Relaxed structures from a DFT study of B at the Σ9 (221)[1-10] symmetric tilt grain boundary in fcc Rh

They can include metastable forms and reference structures, such as a clean host or a free molecule. Learned potentials proposed many of the starting structures, and made any amorphous part.

A periodic cell (BRh152), relaxed in r2SCAN with the first 24 atoms held:
153
Lattice="5.3749 8.0623 0 -5.3749 8.0623 0 0 0 24.6096" pbc="T T T"
Rh 0.672 2.05 0.546
Rh -2.016 10.112 0.546
Rh 0.672 10.112 0.546
Rh 3.359 10.112 0.546
Rh -0.672 4.211 1.101
Rh 2.016 4.21 1.101
Rh -0.672 12.273 1.101
Rh 2.016 12.273 1.101
Rh -2.016 6.545 1.684
Rh 0.672 6.545 1.684
Rh 3.359 6.545 1.684
Rh 0.672 14.607 1.684
Rh -0.672 2.514 22.925
Rh -3.359 10.576 22.925
Rh -0.672 10.576 22.925
Rh 2.016 10.576 22.925
Rh -4.703 8.241 23.508
Rh -2.016 8.241 23.508
Rh 0.672 8.241 23.508
Rh 3.359 8.241 23.508
Rh -3.359 6.081 24.064
Rh -0.672 6.081 24.064
Rh 2.016 6.081 24.064
Rh -0.672 14.143 24.064
Rh -3.361 8.725 2.358
Rh -0.673 8.727 2.36
Rh 2.016 8.725 2.358
Rh 4.702 8.725 2.353
Rh 0.672 2.911 3.002
Rh -2.016 10.976 3.009
Rh 0.671 10.975 3.008
Rh 3.358 10.973 3.003
Rh -3.362 5.157 3.6
Rh -0.672 5.155 3.594
Rh 2.018 5.157 3.6
Rh -0.672 13.219 3.605
Rh -4.707 7.377 4.236
Rh -2.019 7.381 4.233
Rh 0.672 7.381 4.233
Rh 3.36 7.376 4.236
Rh -0.673 1.545 4.885
Rh -3.36 9.616 4.89
Rh -0.673 9.621 4.893
Rh 2.014 9.615 4.89
Rh -2.012 3.803 5.493
Rh 0.669 3.802 5.493
Rh -2.014 11.874 5.513
Rh 0.671 11.874 5.513
Rh -3.363 6.039 6.138
Rh -0.672 6.033 6.111
Rh 2.019 6.038 6.138
Rh -0.672 14.093 6.144
Rh -4.707 8.246 6.775
Rh 3.361 8.245 6.775
Rh -2.028 8.255 6.761
Rh 0.681 8.255 6.761
Rh -0.673 2.414 7.373
Rh -3.354 10.494 7.391
Rh -0.672 10.508 7.394
Rh 2.01 10.494 7.39
Rh -2.095 4.651 7.975
Rh 0.751 4.651 7.975
Rh -2.001 12.75 8.06
Rh 0.657 12.749 8.061
Rh -0.672 7.027 8.637
Rh -3.378 6.911 8.694
Rh 2.034 6.912 8.694
Rh -0.672 14.963 8.698
Rh 0.683 1.083 9.285
B -0.673 5.139 9.338
Rh 3.349 9.145 9.285
Rh -2.023 9.162 9.297
Rh 0.679 9.163 9.298
Rh 2.044 3.329 9.941
Rh -0.673 11.409 9.947
Rh 1.986 11.391 9.94
Rh -0.672 3.219 9.976
Rh 3.364 5.523 10.652
Rh 0.666 13.585 10.652
Rh -2.091 5.499 10.756
Rh 0.745 5.501 10.754
Rh -3.358 7.857 11.2
Rh -0.672 7.877 11.207
Rh 2.014 7.858 11.2
Rh 4.703 7.87 11.197
Rh 0.689 1.953 11.784
Rh -2.017 10.025 11.777
Rh 0.669 10.026 11.777
Rh 3.339 10.016 11.783
Rh -3.4 6.073 12.927
Rh -0.675 6.082 12.907
Rh 2.05 6.072 12.926
Rh -0.675 14.112 12.881
Rh -2.022 3.898 13.382
Rh 0.675 3.898 13.382
Rh -2.015 11.936 13.407
Rh 0.668 11.936 13.407
Rh -0.676 1.56 14.011
Rh -3.359 9.613 14.016
Rh -0.676 9.605 14.009
Rh 2.007 9.612 14.015
Rh -4.714 7.435 14.707
Rh -2.021 7.425 14.707
Rh 0.674 7.425 14.706
Rh 3.367 7.434 14.706
Rh -3.362 5.16 15.345
Rh -0.673 5.162 15.331
Rh 2.016 5.16 15.344
Rh -0.673 13.225 15.335
Rh 0.671 2.923 15.925
Rh -2.017 10.982 15.931
Rh 0.67 10.982 15.932
Rh 3.357 10.985 15.924
Rh -3.363 8.762 16.575
Rh -0.672 8.759 16.572
Rh 2.018 8.761 16.575
Rh 4.702 8.765 16.573
Rh -2.016 6.51 17.227
Rh 0.671 6.51 17.226
Rh 3.359 6.512 17.228
Rh 0.67 14.574 17.228
Rh -0.674 4.25 17.836
Rh 2.013 4.248 17.84
Rh -0.675 12.312 17.839
Rh 2.012 12.31 17.841
Rh 0.67 2.035 18.475
Rh -2.017 10.094 18.473
Rh 0.671 10.094 18.473
Rh 3.358 10.097 18.475
Rh -3.359 7.872 19.103
Rh -0.672 7.872 19.102
Rh 2.016 7.872 19.103
Rh 4.703 7.874 19.102
Rh -2.017 5.609 19.716
Rh 0.67 5.609 19.716
Rh 3.357 5.609 19.717
Rh 0.67 13.672 19.717
Rh -0.674 3.37 20.377
Rh 2.014 3.37 20.377
Rh -0.674 11.432 20.376
Rh 2.013 11.433 20.377
Rh 0.671 1.143 21.005
Rh -2.017 9.205 21.005
Rh 0.67 9.205 21.005
Rh 3.358 9.205 21.005
Rh -3.361 6.955 21.602
Rh -0.673 6.955 21.602
Rh 2.014 6.956 21.602
Rh -0.673 15.018 21.603
Rh -2.017 4.704 22.254
Rh 0.67 4.704 22.254
Rh -2.017 12.766 22.253
Rh 0.67 12.766 22.253

A slab (BRh152, net moment 5.4 μB), relaxed in r2SCAN with the first 24 atoms held:
153
Lattice="5.3749 8.0623 0 -5.3749 8.0623 0 0 0 36.47" pbc="T T F"
Rh -0.674 2.498 16.539
Rh -3.361 10.56 16.539
Rh -0.673 10.56 16.539
Rh 2.014 10.56 16.539
Rh -4.705 8.234 17.149
Rh -2.017 8.234 17.149
Rh 0.67 8.234 17.149
Rh 3.358 8.234 17.149
Rh -3.361 6.07 17.683
Rh -0.674 6.07 17.683
Rh 2.014 6.069 17.683
Rh -0.673 14.132 17.683
Rh 0.67 2.067 18.78
Rh -2.017 10.13 18.78
Rh 0.67 10.13 18.78
Rh 3.358 10.13 18.78
Rh -0.674 4.225 19.342
Rh 2.014 4.225 19.342
Rh -0.673 12.287 19.342
Rh 2.014 12.287 19.342
Rh -2.017 6.571 19.915
Rh 0.67 6.571 19.915
Rh 3.358 6.571 19.915
Rh 0.67 14.633 19.915
Rh -3.365 5.948 6.387
Rh -0.643 5.951 6.476
Rh 2.012 5.97 6.498
Rh -0.709 14.012 6.476
B -3.364 7.88 6.786
Rh -2.008 3.787 7.079
Rh 0.652 3.791 7.066
Rh 0.656 11.848 7.081
Rh -2.006 11.853 7.067
Rh -3.362 9.693 7.592
Rh -0.695 1.588 7.68
Rh 2.012 9.65 7.678
Rh -0.657 9.651 7.68
Rh 0.678 7.408 8.229
Rh 3.349 7.408 8.227
Rh -4.761 7.396 8.27
Rh -1.964 7.396 8.269
Rh -3.361 5.135 8.914
Rh -0.673 5.145 8.926
Rh 2.015 5.139 8.936
Rh -0.671 13.208 8.927
Rh 0.67 2.876 9.572
Rh -2.016 10.938 9.572
Rh 0.668 10.942 9.568
Rh 3.363 10.943 9.568
Rh -3.361 8.712 10.178
Rh -0.673 8.703 10.17
Rh 2.015 8.698 10.165
Rh 4.7 8.704 10.17
Rh -2.026 6.472 10.82
Rh 0.669 6.471 10.821
Rh 3.359 6.471 10.82
Rh 0.679 14.535 10.819
Rh -0.679 4.236 11.436
Rh 2.012 4.23 11.43
Rh -0.67 12.298 11.436
Rh 2.013 12.292 11.425
Rh 0.667 2.007 12.082
Rh -2.016 10.07 12.082
Rh 0.672 10.069 12.081
Rh 3.355 10.069 12.082
Rh -3.361 7.85 12.704
Rh -0.671 7.853 12.705
Rh 2.014 7.853 12.703
Rh 4.698 7.852 12.705
Rh -2.014 5.592 13.331
Rh 0.671 5.594 13.331
Rh 3.356 5.594 13.331
Rh 0.667 13.655 13.33
Rh -0.675 3.347 13.99
Rh 2.012 3.346 13.988
Rh -0.676 11.409 13.991
Rh 2.012 11.412 13.986
Rh 0.669 1.121 14.621
Rh -2.019 9.183 14.621
Rh 0.669 9.184 14.62
Rh 3.356 9.184 14.62
Rh -3.362 6.947 15.217
Rh -0.675 6.947 15.224
Rh 2.013 6.949 15.225
Rh -0.675 15.009 15.224
Rh -2.019 4.692 15.862
Rh 0.669 4.69 15.861
Rh -2.019 12.752 15.861
Rh 0.669 12.754 15.862
Rh -3.362 8.754 20.608
Rh -0.675 8.754 20.608
Rh 2.012 8.754 20.608
Rh 4.7 8.754 20.608
Rh 0.668 2.944 21.251
Rh -2.019 11.007 21.251
Rh 0.669 11.007 21.251
Rh 3.356 11.007 21.251
Rh -3.362 5.188 21.848
Rh -0.675 5.188 21.848
Rh 2.013 5.188 21.848
Rh -0.674 13.251 21.848
Rh -4.706 7.41 22.479
Rh -2.019 7.41 22.479
Rh 0.669 7.41 22.479
Rh 3.356 7.41 22.479
Rh -0.674 1.593 23.141
Rh -3.361 9.655 23.141
Rh -0.674 9.655 23.141
Rh 2.014 9.655 23.141
Rh -2.017 3.855 23.765
Rh 0.67 3.854 23.765
Rh -2.017 11.917 23.765
Rh 0.67 11.917 23.765
Rh -3.362 6.07 24.387
Rh -0.674 6.07 24.387
Rh 2.013 6.07 24.387
Rh -0.674 14.132 24.387
Rh -4.706 8.293 25.04
Rh -2.019 8.293 25.04
Rh 0.669 8.293 25.04
Rh 3.356 8.293 25.04
Rh -0.673 2.474 25.646
Rh -3.361 10.537 25.646
Rh -0.673 10.537 25.646
Rh 2.014 10.537 25.646
Rh -2.016 4.7 26.303
Rh 0.671 4.7 26.303
Rh -2.016 12.762 26.303
Rh 0.671 12.762 26.303
Rh -3.36 6.943 26.902
Rh -0.672 6.943 26.902
Rh 2.015 6.943 26.902
Rh -0.672 15.005 26.902
Rh 0.671 1.15 27.536
Rh -2.017 9.212 27.536
Rh 0.671 9.212 27.536
Rh 3.358 9.212 27.536
Rh -0.675 3.412 28.232
Rh 2.013 3.412 28.232
Rh -0.675 11.474 28.232
Rh 2.013 11.474 28.232
Rh -2.021 5.646 28.788
Rh 0.667 5.646 28.788
Rh 3.354 5.646 28.788
Rh 0.667 13.709 28.788
Rh -3.364 7.853 29.394
Rh -0.677 7.853 29.394
Rh 2.01 7.853 29.394
Rh 4.698 7.853 29.394
Rh 0.667 1.972 29.968
Rh -2.021 10.034 29.969
Rh 0.667 10.034 29.969
Rh 3.354 10.034 29.969

A slab (BRh152, net moment 6.7 μB), relaxed in r2SCAN with the first 24 atoms held:
153
Lattice="5.3749 8.0623 0 -5.3749 8.0623 0 0 0 36.47" pbc="T T F"
Rh -0.674 2.498 16.539
Rh -3.361 10.56 16.539
Rh -0.673 10.56 16.539
Rh 2.014 10.56 16.539
Rh -4.705 8.234 17.149
Rh -2.017 8.234 17.149
Rh 0.67 8.234 17.149
Rh 3.358 8.234 17.149
Rh -3.361 6.07 17.683
Rh -0.674 6.07 17.683
Rh 2.014 6.069 17.683
Rh -0.673 14.132 17.683
Rh 0.67 2.067 18.78
Rh -2.017 10.13 18.78
Rh 0.67 10.13 18.78
Rh 3.358 10.13 18.78
Rh -0.674 4.225 19.342
Rh 2.014 4.225 19.342
Rh -0.673 12.287 19.342
Rh 2.014 12.287 19.342
Rh -2.017 6.571 19.915
Rh 0.67 6.571 19.915
Rh 3.358 6.571 19.915
Rh 0.67 14.633 19.915
Rh 2.043 7.101 6.102
Rh -3.365 5.98 6.5
Rh -0.628 6.021 6.488
Rh -0.721 14.092 6.489
B 1.996 5.303 6.702
Rh -2.012 3.801 7.065
Rh 0.64 3.793 7.067
Rh -1.996 11.862 7.063
Rh 0.656 11.863 7.063
Rh -0.691 1.556 7.672
Rh -0.664 9.622 7.673
Rh 2.01 9.646 7.672
Rh -3.364 9.659 7.678
Rh -4.694 7.415 8.243
Rh -2.026 7.411 8.242
Rh 0.662 7.418 8.274
Rh 3.367 7.421 8.285
Rh -3.361 5.145 8.933
Rh -0.679 5.149 8.932
Rh 2.014 5.168 8.897
Rh -0.668 13.21 8.931
Rh 0.674 2.888 9.567
Rh 0.667 10.942 9.561
Rh 3.361 10.94 9.56
Rh -2.02 10.951 9.565
Rh -3.359 8.707 10.16
Rh -0.675 8.701 10.169
Rh 2.014 8.709 10.19
Rh 4.706 8.702 10.172
Rh -2.017 6.472 10.824
Rh 0.673 6.468 10.816
Rh 3.355 6.466 10.816
Rh 0.671 14.534 10.824
Rh -0.67 4.23 11.43
Rh -0.68 12.293 11.43
Rh 2.013 12.29 11.429
Rh 2.013 4.22 11.468
Rh 0.669 2.003 12.081
Rh -2.017 10.065 12.08
Rh 0.667 10.07 12.083
Rh 3.359 10.069 12.083
Rh 2.014 7.848 12.704
Rh -3.361 7.852 12.704
Rh -0.674 7.85 12.706
Rh 4.703 7.85 12.707
Rh -2.019 5.593 13.331
Rh 0.667 5.596 13.334
Rh 3.36 5.596 13.335
Rh 0.671 13.655 13.332
Rh -0.676 3.347 13.988
Rh 2.013 3.35 13.989
Rh -0.674 11.41 13.988
Rh 2.013 11.41 13.988
Rh 0.669 1.122 14.621
Rh -2.018 9.184 14.62
Rh 0.67 9.184 14.62
Rh 3.356 9.183 14.62
Rh -3.363 6.947 15.225
Rh -0.675 6.946 15.225
Rh 2.012 6.948 15.223
Rh -0.675 15.008 15.225
Rh -2.019 4.689 15.862
Rh 0.668 4.691 15.864
Rh -2.018 12.753 15.864
Rh 0.669 12.752 15.863
Rh -3.362 8.754 20.608
Rh -0.675 8.754 20.608
Rh 2.012 8.754 20.607
Rh 4.7 8.754 20.608
Rh 0.669 2.944 21.251
Rh -2.019 11.007 21.251
Rh 0.669 11.006 21.251
Rh 3.356 11.006 21.251
Rh -3.362 5.188 21.848
Rh -0.675 5.188 21.848
Rh 2.013 5.188 21.848
Rh -0.674 13.25 21.848
Rh -4.706 7.41 22.479
Rh -2.019 7.41 22.479
Rh 0.668 7.41 22.479
Rh 3.356 7.41 22.479
Rh -0.674 1.592 23.141
Rh -3.361 9.655 23.141
Rh -0.674 9.655 23.141
Rh 2.014 9.655 23.141
Rh -2.017 3.854 23.765
Rh 0.67 3.854 23.765
Rh -2.017 11.917 23.765
Rh 0.67 11.917 23.765
Rh -3.362 6.07 24.387
Rh -0.674 6.07 24.387
Rh 2.013 6.07 24.387
Rh -0.675 14.132 24.387
Rh -4.706 8.292 25.04
Rh -2.019 8.292 25.04
Rh 0.669 8.293 25.04
Rh 3.356 8.292 25.04
Rh -0.673 2.474 25.646
Rh -3.361 10.536 25.646
Rh -0.673 10.536 25.646
Rh 2.014 10.536 25.646
Rh -2.016 4.7 26.303
Rh 0.671 4.7 26.302
Rh -2.016 12.762 26.303
Rh 0.671 12.762 26.303
Rh -3.36 6.943 26.902
Rh -0.672 6.943 26.901
Rh 2.015 6.943 26.901
Rh -0.672 15.005 26.901
Rh 0.671 1.15 27.535
Rh -2.017 9.212 27.535
Rh 0.671 9.212 27.535
Rh 3.358 9.212 27.535
Rh -0.675 3.411 28.232
Rh 2.013 3.412 28.232
Rh -0.675 11.474 28.232
Rh 2.013 11.474 28.232
Rh -2.021 5.646 28.788
Rh 0.667 5.646 28.787
Rh 3.354 5.646 28.787
Rh 0.667 13.709 28.788
Rh -3.364 7.852 29.394
Rh -0.677 7.853 29.394
Rh 2.01 7.853 29.394
Rh 4.698 7.852 29.394
Rh 0.667 1.972 29.968
Rh -2.021 10.034 29.968
Rh 0.667 10.034 29.968
Rh 3.354 10.034 29.968

A slab (BRh151, net moment 7 μB), relaxed in r2SCAN with the first 24 atoms held:
152
Lattice="5.3749 8.0623 0 -5.3749 8.0623 0 0 0 36.47" pbc="T T F"
Rh -0.674 2.498 16.539
Rh -3.361 10.56 16.539
Rh -0.673 10.56 16.539
Rh 2.014 10.56 16.539
Rh -4.705 8.234 17.149
Rh -2.017 8.234 17.149
Rh 0.67 8.234 17.149
Rh 3.358 8.234 17.149
Rh -3.361 6.07 17.683
Rh -0.674 6.07 17.683
Rh 2.014 6.069 17.683
Rh -0.673 14.132 17.683
Rh 0.67 2.067 18.78
Rh -2.017 10.13 18.78
Rh 0.67 10.13 18.78
Rh 3.358 10.13 18.78
Rh -0.674 4.225 19.342
Rh 2.014 4.225 19.342
Rh -0.673 12.287 19.342
Rh 2.014 12.287 19.342
Rh -2.017 6.571 19.915
Rh 0.67 6.571 19.915
Rh 3.358 6.571 19.915
Rh 0.67 14.633 19.915
Rh -3.365 5.971 6.501
Rh -0.677 5.971 6.501
Rh 2.01 5.971 6.501
Rh -0.677 14.033 6.501
Rh -2.021 3.79 7.076
Rh 0.666 3.79 7.076
Rh -2.021 11.853 7.076
Rh 0.666 11.852 7.076
Rh -0.677 1.584 7.683
Rh -3.365 9.647 7.683
Rh -0.677 9.647 7.683
Rh 2.01 9.647 7.683
Rh -4.706 7.411 8.237
Rh -2.019 7.411 8.237
Rh 0.668 7.411 8.237
Rh 3.356 7.411 8.237
Rh -3.36 5.15 8.934
Rh -0.673 5.15 8.934
Rh 2.014 5.15 8.934
Rh -0.673 13.212 8.934
Rh 0.671 2.882 9.569
Rh -2.016 10.944 9.569
Rh 0.671 10.944 9.569
Rh 3.359 10.944 9.569
Rh -3.36 8.699 10.166
Rh -0.673 8.699 10.166
Rh 2.014 8.699 10.166
Rh 4.702 8.699 10.166
Rh -2.017 6.474 10.823
Rh 0.67 6.474 10.823
Rh 3.357 6.474 10.823
Rh 0.67 14.536 10.823
Rh -0.675 4.231 11.432
Rh 2.012 4.231 11.432
Rh -0.675 12.294 11.432
Rh 2.013 12.294 11.432
Rh 0.669 2.007 12.082
Rh -2.018 10.069 12.082
Rh 0.669 10.069 12.082
Rh 3.357 10.069 12.082
Rh -3.361 7.854 12.704
Rh -0.674 7.854 12.704
Rh 2.014 7.854 12.704
Rh 4.701 7.854 12.704
Rh -2.018 5.595 13.331
Rh 0.67 5.595 13.331
Rh 3.357 5.595 13.331
Rh 0.67 13.658 13.331
Rh -0.675 3.347 13.989
Rh 2.012 3.347 13.989
Rh -0.675 11.41 13.989
Rh 2.012 11.41 13.989
Rh 0.669 1.122 14.62
Rh -2.019 9.184 14.62
Rh 0.669 9.184 14.62
Rh 3.356 9.184 14.62
Rh -3.362 6.948 15.225
Rh -0.675 6.948 15.224
Rh 2.012 6.948 15.224
Rh -0.675 15.01 15.224
Rh -2.019 4.691 15.861
Rh 0.669 4.691 15.861
Rh -2.019 12.753 15.862
Rh 0.668 12.753 15.861
Rh -3.363 8.754 20.609
Rh -0.674 8.755 20.605
Rh 2.014 8.752 20.604
Rh 4.702 8.753 20.607
Rh 0.669 2.943 21.25
Rh 0.67 11.005 21.25
Rh -2.018 11.006 21.25
Rh 3.357 11.005 21.251
Rh -3.36 5.19 21.847
Rh -0.673 5.187 21.847
Rh 2.015 5.187 21.846
Rh -0.674 13.25 21.846
Rh -4.706 7.41 22.483
Rh -2.016 7.408 22.483
Rh 0.67 7.409 22.475
Rh 3.357 7.41 22.476
Rh -0.674 1.592 23.142
Rh -3.361 9.656 23.139
Rh -0.672 9.657 23.139
Rh 2.014 9.653 23.137
Rh -2.018 3.853 23.763
Rh 0.671 3.853 23.759
Rh -2.015 11.915 23.767
Rh 0.669 11.914 23.758
Rh -3.372 6.061 24.401
Rh -0.674 6.069 24.39
Rh 2.014 6.07 24.383
Rh -0.678 14.135 24.384
Rh -2.027 8.283 25.009
Rh 0.665 8.291 25.032
Rh 3.356 8.292 25.036
Rh -4.702 8.297 25.05
Rh -3.36 10.539 25.639
Rh -0.675 10.537 25.647
Rh 2.018 10.537 25.638
Rh -0.668 2.477 25.652
Rh -2.016 4.704 26.309
Rh 0.659 4.707 26.282
Rh -2.021 12.76 26.303
Rh 0.669 12.761 26.293
Rh -3.358 6.947 26.911
Rh 2.014 6.938 26.894
Rh -0.677 6.955 26.906
Rh -0.665 15.009 26.906
Rh 0.672 1.156 27.547
Rh 0.683 9.214 27.533
Rh 3.362 9.209 27.528
Rh -1.963 9.221 27.551
Rh -0.679 3.419 28.227
Rh -0.666 11.469 28.237
Rh 2.014 11.483 28.21
Rh 2.031 3.456 28.253
Rh 0.664 5.65 28.796
Rh -2.017 5.663 28.791
Rh 3.371 5.653 28.783
Rh 0.651 13.691 28.782
B -2.901 9.8 29.267
Rh 2.016 7.835 29.391
Rh 4.697 7.848 29.402
Rh -0.648 7.858 29.392
Rh -3.351 7.82 29.455
Rh 3.304 10.028 29.948
Rh 0.581 2.009 30.041
Rh 0.701 10.035 29.959

A slab (BRh152, net moment 5.4 μB), relaxed in r2SCAN with the first 24 atoms held:
153
Lattice="5.3749 8.0623 0 -5.3749 8.0623 0 0 0 36.47" pbc="T T F"
Rh -0.674 2.498 16.539
Rh -3.361 10.56 16.539
Rh -0.673 10.56 16.539
Rh 2.014 10.56 16.539
Rh -4.705 8.234 17.149
Rh -2.017 8.234 17.149
Rh 0.67 8.234 17.149
Rh 3.358 8.234 17.149
Rh -3.361 6.07 17.683
Rh -0.674 6.07 17.683
Rh 2.014 6.069 17.683
Rh -0.673 14.132 17.683
Rh 0.67 2.067 18.78
Rh -2.017 10.13 18.78
Rh 0.67 10.13 18.78
Rh 3.358 10.13 18.78
Rh -0.674 4.225 19.342
Rh 2.014 4.225 19.342
Rh -0.673 12.287 19.342
Rh 2.014 12.287 19.342
Rh -2.017 6.571 19.915
Rh 0.67 6.571 19.915
Rh 3.358 6.571 19.915
Rh 0.67 14.633 19.915
Rh -3.365 5.971 6.501
Rh -0.677 5.971 6.501
Rh 2.01 5.971 6.501
Rh -0.677 14.034 6.501
Rh -2.021 3.79 7.076
Rh 0.666 3.79 7.076
Rh -2.021 11.852 7.076
Rh 0.666 11.852 7.076
Rh -0.677 1.584 7.682
Rh -3.365 9.647 7.682
Rh -0.677 9.647 7.682
Rh 2.01 9.647 7.682
Rh -4.706 7.411 8.237
Rh -2.019 7.411 8.237
Rh 0.669 7.412 8.237
Rh 3.356 7.411 8.237
Rh -3.36 5.15 8.934
Rh -0.673 5.15 8.934
Rh 2.014 5.15 8.934
Rh -0.673 13.212 8.934
Rh 0.671 2.882 9.569
Rh -2.016 10.944 9.569
Rh 0.671 10.944 9.569
Rh 3.359 10.944 9.569
Rh -3.36 8.699 10.166
Rh -0.673 8.699 10.166
Rh 2.015 8.699 10.166
Rh 4.702 8.699 10.166
Rh -2.017 6.474 10.823
Rh 0.67 6.474 10.823
Rh 3.357 6.474 10.823
Rh 0.67 14.536 10.823
Rh -0.675 4.231 11.431
Rh 2.013 4.232 11.431
Rh -0.675 12.294 11.431
Rh 2.013 12.294 11.431
Rh 0.669 2.007 12.081
Rh -2.018 10.069 12.082
Rh 0.669 10.069 12.081
Rh 3.357 10.069 12.082
Rh -3.361 7.854 12.704
Rh -0.673 7.854 12.704
Rh 2.014 7.854 12.704
Rh 4.701 7.854 12.704
Rh -2.018 5.595 13.331
Rh 0.67 5.595 13.331
Rh 3.357 5.595 13.331
Rh 0.67 13.658 13.331
Rh -0.675 3.348 13.989
Rh 2.012 3.348 13.989
Rh -0.675 11.41 13.989
Rh 2.012 11.41 13.989
Rh 0.669 1.123 14.62
Rh -2.018 9.184 14.62
Rh 0.669 9.184 14.62
Rh 3.356 9.184 14.62
Rh -3.362 6.948 15.224
Rh -0.675 6.948 15.224
Rh 2.013 6.948 15.224
Rh -0.675 15.011 15.224
Rh -2.019 4.691 15.861
Rh 0.669 4.691 15.861
Rh -2.019 12.753 15.861
Rh 0.669 12.753 15.861
Rh -3.363 8.755 20.607
Rh -0.674 8.754 20.608
Rh 2.012 8.753 20.608
Rh 4.7 8.755 20.607
Rh 0.668 2.943 21.257
Rh -2.019 11.005 21.251
Rh 0.669 11.007 21.251
Rh 3.356 11.005 21.251
Rh -3.363 5.188 21.848
Rh -0.675 5.187 21.847
Rh 2.012 5.187 21.847
Rh -0.675 13.251 21.848
Rh -4.707 7.412 22.482
Rh -2.019 7.41 22.478
Rh 0.668 7.408 22.48
Rh 3.355 7.409 22.477
Rh -0.678 1.589 23.141
Rh -3.359 9.652 23.141
Rh -0.673 9.654 23.141
Rh 2.012 9.653 23.141
Rh -2.021 3.853 23.763
Rh 0.67 3.851 23.764
Rh -2.015 11.916 23.763
Rh 0.669 11.916 23.765
Rh -3.364 6.07 24.387
Rh -0.678 6.07 24.386
Rh 2.014 6.07 24.386
Rh -0.673 14.132 24.387
Rh -4.707 8.291 25.046
Rh -2.023 8.297 25.035
Rh 0.668 8.291 25.041
Rh 3.36 8.297 25.035
Rh -0.666 2.473 25.649
Rh -3.37 10.534 25.649
Rh -0.676 10.534 25.648
Rh 2.014 10.534 25.649
Rh -2.019 4.704 26.298
Rh 0.67 4.712 26.291
Rh -2.017 12.766 26.299
Rh 0.67 12.761 26.304
Rh -3.357 6.942 26.903
Rh -0.675 6.937 26.899
Rh 2.014 6.938 26.898
Rh -0.677 15.004 26.903
Rh -2.018 9.208 27.543
Rh 0.67 9.202 27.533
Rh 3.359 9.208 27.542
Rh 0.669 1.135 27.555
Rh -0.731 3.397 28.198
Rh 2.066 3.397 28.2
Rh -0.666 11.471 28.24
Rh 2.004 11.471 28.241
Rh -2.04 5.65 28.79
Rh 3.373 5.651 28.79
Rh 0.667 13.712 28.792
Rh 0.668 5.693 28.878
Rh -3.352 7.849 29.39
Rh 4.686 7.848 29.389
Rh -0.692 7.854 29.404
Rh 2.024 7.854 29.402
B 0.666 3.88 29.683
Rh -1.987 10.015 29.992
Rh 0.667 10.034 29.97
Rh 3.32 10.013 29.992
Rh 0.665 1.949 30.081
